Relaxed surfaces of Hf3Ti7O20 (P2/c)

Miller indices refer to the conventional cell with roughly a = 23.7 Å, b = 5.3 Å, c = 5.0 Å, beta = 94.4°. A slab's termination, or an adsorbate's site, needn't be the most stable one. Unless it was free, the lattice is the bulk crystal's, which may come from another functional.

A (100) slab (6 Hf, 40 O and 14 Ti atoms), relaxed in r2SCAN with the first 40 atoms held:
60
Lattice="4.9764 0 0 0 5.4732 0 0 0 38.2487" pbc="T T F"
O 3.38 0.658 11.83
O 0.892 4.815 11.83
O 0.943 2.054 12.055
O 3.431 3.419 12.055
Ti 4.253 1.76 13.063
Ti 1.764 3.714 13.063
O 2.758 2.277 14.185
O 0.27 3.196 14.185
O 4.903 0.546 14.314
O 2.415 4.928 14.314
Hf 1.559 1.152 15.435
Hf 4.048 4.321 15.435
O 3.189 0.576 16.563
O 0.7 4.897 16.563
O 0.47 2.204 16.784
O 2.958 3.269 16.784
Ti 3.89 1.738 17.854
Ti 1.402 3.735 17.854
O 2.358 2.226 18.944
O 4.846 3.247 18.944
O 4.59 0.565 19.127
O 2.102 4.908 19.127
Hf 1.244 1.14 20.257
Hf 3.732 4.333 20.257
O 2.874 0.565 21.386
O 0.386 4.908 21.386
O 0.131 2.226 21.569
O 2.619 3.247 21.569
Ti 3.574 1.738 22.659
Ti 1.086 3.735 22.659
O 2.019 2.204 23.729
O 4.507 3.269 23.729
O 4.276 0.576 23.95
O 1.788 4.897 23.95
Hf 0.929 1.152 25.078
Hf 3.417 4.321 25.078
O 2.561 0.546 26.199
O 0.073 4.928 26.199
O 4.707 2.277 26.328
O 2.219 3.196 26.328
O 0.863 2.237 7.505
O 3.352 3.236 7.505
Ti 4.428 2.117 8.561
Ti 1.939 3.356 8.561
O 2.612 2.021 9.6
O 0.124 3.452 9.6
O 0.113 0.654 9.729
O 2.601 4.82 9.729
Ti 1.65 0.854 10.799
Ti 4.139 4.619 10.799
Ti 3.132 1.836 27.445
Ti 0.644 3.637 27.445
O 1.556 2.065 28.492
O 4.044 3.408 28.492
O 4.119 0.717 28.651
O 1.631 4.756 28.651
Ti 0.952 0.623 29.69
Ti 3.44 4.85 29.69
O 2.366 0.511 30.742
O 4.854 4.963 30.742

A (510) slab (18 Hf, 120 O and 42 Ti atoms), relaxed in r2SCAN:
180
Lattice="4.9764 0 0 1.0034 36.0349 0 0 0 25.0949" pbc="T T F"
O 1.828 26.135 7.137
O 2.102 33.475 7.13
O 1.768 1.263 7.209
O 1.351 4.819 7.212
O 2.502 29.958 7.169
O 1.907 8.338 7.272
O 1.457 11.845 7.325
O 1.985 15.345 7.335
O 1.549 18.821 7.278
O 2.224 22.616 7.26
Ti 1.34 3 7.821
Ti 1.805 24.387 7.824
Hf 2.242 28.031 7.769
Ti 2.093 31.708 7.78
Hf 2.505 35.359 7.794
Ti 1.797 6.525 7.858
Ti 1.536 10.059 7.95
Hf 1.943 20.729 7.923
Ti 1.867 13.575 7.978
Ti 1.611 17.094 7.974
O 4.652 2.566 8.226
O 5.109 23.973 8.238
O 5.399 31.292 8.202
O 3.452 6.1 8.392
O 4.004 27.528 8.35
O 4.261 34.846 8.377
O 4.86 9.635 8.487
O 3.513 13.137 8.521
O 4.93 16.685 8.524
O 3.7 20.194 8.489
O 2.158 3.266 9.479
O 0.922 6.784 9.458
O 2.463 10.352 9.531
O 2.621 24.69 9.486
O 1.324 28.348 9.478
O 2.908 31.988 9.451
O 1.575 35.667 9.5
O 0.939 13.891 9.552
O 2.536 17.433 9.556
O 0.957 21.12 9.595
Hf 4.678 31.119 10.036
Hf 3.925 2.387 10.066
Ti 4.176 6.086 10.06
Hf 4.379 23.798 10.07
Ti 4.608 27.518 10.071
Ti 4.862 34.822 10.102
Ti 4.156 9.619 10.168
Ti 4.231 13.142 10.198
Ti 4.212 16.669 10.197
Ti 4.282 20.216 10.219
O 4.779 4.315 10.299
O 5.24 25.759 10.304
O 3.769 29.337 10.341
O 5.521 33.068 10.307
O 3.01 0.607 10.366
O 3.375 7.909 10.409
O 5.017 11.443 10.432
O 3.386 14.986 10.439
O 5.102 18.54 10.433
O 3.401 22.044 10.386
O 0.823 9.082 11.128
O 2.62 19.728 11.144
O 3.047 27.074 11.14
O 0.631 1.912 11.196
O 2.638 5.635 11.182
O 2.565 12.635 11.165
O 0.895 16.182 11.166
O 1.084 23.379 11.235
O 1.386 30.631 11.165
O 3.298 34.37 11.154
Ti 1.405 0.234 11.368
Ti 1.728 7.474 11.36
Ti 1.673 11.01 11.399
Ti 1.753 14.548 11.411
Ti 1.74 18.099 11.402
Ti 1.824 21.69 11.423
Ti 2.169 28.954 11.353
Hf 1.437 4.03 11.482
Hf 1.893 25.452 11.49
Hf 2.193 32.709 11.46
O 0.2 6.4 11.882
O 5.583 27.917 11.875
O 5.822 35.235 11.898
O 3.087 2.905 12.015
O 3.305 10.129 12.002
O 5.074 13.683 12.021
O 3.393 17.234 12.015
O 5.135 20.811 12.03
O 3.554 24.343 12.01
O 3.854 31.623 11.997
O 2.126 0.256 13.098
O 2.426 7.535 13.085
O 0.845 11.067 13.064
O 2.587 14.645 13.08
O 0.906 18.196 13.074
O 2.675 21.749 13.093
O 2.893 28.973 13.08
O 0.396 3.962 13.22
O 0.804 25.478 13.213
O 1.161 32.678 13.197
Hf 4.087 6.427 13.605
Hf 4.543 27.849 13.613
Hf 4.79 35.205 13.635
Ti 3.811 2.924 13.742
Ti 4.155 10.189 13.672
Ti 4.24 13.779 13.692
Ti 4.227 17.33 13.683
Ti 4.307 20.868 13.696
Ti 4.251 24.405 13.735
Ti 4.575 31.644 13.727
O 4.594 1.248 13.93
O 4.896 8.5 13.859
O 5.084 15.696 13.929
O 3.415 19.244 13.93
O 3.342 26.244 13.913
O 5.348 29.967 13.899
O 3.686 33.544 13.941
O 2.933 4.805 13.955
O 3.36 12.151 13.951
O 5.157 22.796 13.967
O 2.578 9.834 14.709
O 0.878 13.338 14.662
O 2.594 16.893 14.655
O 0.963 20.435 14.663
O 2.605 23.969 14.686
O 2.969 31.271 14.729
O 2.211 2.541 14.754
O 0.74 6.119 14.791
O 1.201 27.563 14.796
O 1.462 34.846 14.788
Ti 1.697 11.663 14.876
Ti 1.768 15.21 14.898
Ti 1.749 18.736 14.897
Ti 1.824 22.259 14.926
Ti 1.371 4.36 15.024
Hf 1.601 8.08 15.025
Ti 1.803 25.792 15.035
Hf 2.055 29.492 15.028
Ti 2.122 33.091 14.993
Hf 1.301 0.76 15.059
O 5.023 10.758 15.5
O 3.444 14.445 15.539
O 5.041 17.987 15.543
O 4.656 3.531 15.617
O 3.359 7.188 15.609
O 3.517 21.527 15.564
O 5.058 25.094 15.637
O 3.822 28.612 15.616
O 5.408 32.246 15.595
O 4.075 35.925 15.644
O 2.28 11.685 16.606
O 1.05 15.193 16.57
O 2.467 18.741 16.574
O 1.12 22.243 16.608
O 1.976 4.351 16.745
O 2.528 25.778 16.702
O 2.723 33.068 16.718
O 0.581 0.586 16.892
O 0.871 7.905 16.857
O 1.328 29.313 16.869
Ti 4.369 14.784 17.121
Ti 4.112 18.303 17.117
Ti 4.443 21.82 17.145
Hf 4.037 11.15 17.171
Ti 4.182 25.353 17.237
Ti 3.887 0.171 17.314
Hf 3.738 3.848 17.326
Ti 4.174 7.491 17.271
Ti 4.64 28.878 17.273
Hf 4.478 32.554 17.301
O 3.756 9.263 17.835
O 4.431 13.058 17.817
O 3.995 16.533 17.76
O 4.523 20.033 17.77
O 4.072 23.54 17.823
O 3.478 1.92 17.926
O 4.629 27.059 17.883
O 4.212 30.615 17.885
O 4.152 5.743 17.958
O 4.881 34.439 17.965
